Relaxed structures: Ge/Si on Si0.875Sn0.125(110)

Each layer is strained to the substrate's lattice, and an alloy is one quasirandom cell.

A superlattice of the two layers (Ge16Si16), relaxed in r2SCAN:
32
Lattice="3.9379 0 0 0 5.569 0 0 0 31.2827" pbc="T T T"
Ge 0 0.022 0.972
Ge 1.969 4.155 0.972
Ge 0 1.38 3.004
Ge 1.969 2.797 3.004
Ge 0 0.01 5.023
Ge 1.969 4.167 5.023
Ge 0 1.383 7.039
Ge 1.969 2.794 7.039
Ge 0 0.009 9.054
Ge 1.969 4.167 9.054
Ge 0 1.382 11.071
Ge 1.969 2.795 11.071
Ge 0 0.013 13.089
Ge 1.969 4.164 13.089
Ge 0 1.37 15.121
Ge 1.969 2.807 15.121
Si 1.969 4.203 17.073
Si 0 5.543 17.073
Si 0 1.408 18.949
Si 1.969 2.769 18.949
Si 1.969 4.189 20.842
Si 0 5.557 20.842
Si 0 1.404 22.739
Si 1.969 2.773 22.739
Si 1.969 4.188 24.637
Si 0 5.557 24.637
Si 0 1.404 26.534
Si 1.969 2.772 26.534
Si 1.969 4.192 28.427
Si 0 5.553 28.427
Si 0 1.419 30.303
Si 1.969 2.758 30.303
